Relaxed crystal structures

Cs2CuCrS4 (Fddd), relaxed in r2SCAN:
{"group": "Fddd", "origin": 2, "cell": {"a": 5.441, "b": 14.061, "c": 24.428}, "sites": [["Cs", "16g", 0.125, 0.125, 0.3012], ["Cu", "8a", 0.125, 0.125, 0.125], ["Cr", "8b", 0.125, 0.125, 0.625], ["S", "32h", 0.1064, 0.2864, 0.8252]]}

Cu3Cr3Te8 (R-3m), relaxed in r2SCAN:
{"group": "R-3m", "cell": {"a": 7.87, "c": 19.463}, "sites": [["Cu", "3a", 0, 0, 0], ["Cu", "6c", 0, 0, 0.3744], ["Cr", "9d", 0.5, 0, 0.5], ["Te", "6c", 0, 0, 0.2434], ["Te", "18h", 0.1576, 0.8424, 0.0862]]}

Cu3Cr4Se8 (Imm2), relaxed in r2SCAN:
{"group": "Imm2", "cell": {"a": 7.449, "b": 7.478, "c": 10.52}, "sites": [["Cu", "2a", 0, 0, 0], ["Cu", "2a", 0, 0, 0.2328], ["Cu", "2b", 0, 0.5, 0.4669], ["Cr", "4c", 0.242, 0, 0.5915], ["Cr", "4d", 0, 0.2586, 0.8358], ["Se", "4c", 0.2353, 0, 0.8361], ["Se", "4c", 0.2677, 0, 0.3525], ["Se", "4d", 0, 0.2362, 0.598], ["Se", "4d", 0, 0.277, 0.0989]]}

Cu3Cr4Te8 (Imm2), relaxed in r2SCAN:
{"group": "Imm2", "cell": {"a": 8.044, "b": 8.043, "c": 11.255}, "sites": [["Cu", "2a", 0, 0, 0], ["Cu", "2a", 0, 0, 0.2279], ["Cu", "2b", 0, 0.5, 0.2519], ["Cr", "4c", 0.2565, 0, 0.38], ["Cr", "4d", 0, 0.241, 0.6294], ["Te", "4c", 0.2374, 0, 0.6216], ["Te", "4c", 0.2764, 0, 0.123], ["Te", "4d", 0, 0.2395, 0.3835], ["Te", "4d", 0, 0.2642, 0.8709]]}

CuCrVS4 (Imma), relaxed in r2SCAN:
{"group": "Imma", "cell": {"a": 6.83, "b": 7.033, "c": 9.952}, "sites": [["Cu", "4e", 0, 0.25, 0.6268], ["Cr", "4a", 0, 0, 0], ["V", "4c", 0.25, 0.25, 0.25], ["S", "8h", 0, 0.0107, 0.2419], ["S", "8i", 0.2375, 0.25, 0.0089]]}

Cu2Cr3TiSe8 (R-3m), relaxed in r2SCAN:
{"group": "R-3m", "cell": {"a": 7.431, "c": 17.78}, "sites": [["Cu", "6c", 0, 0, 0.3751], ["Cr", "9d", 0.5, 0, 0.5], ["Ti", "3a", 0, 0, 0], ["Se", "6c", 0, 0, 0.2421], ["Se", "18h", 0.1591, 0.8409, 0.0861]]}
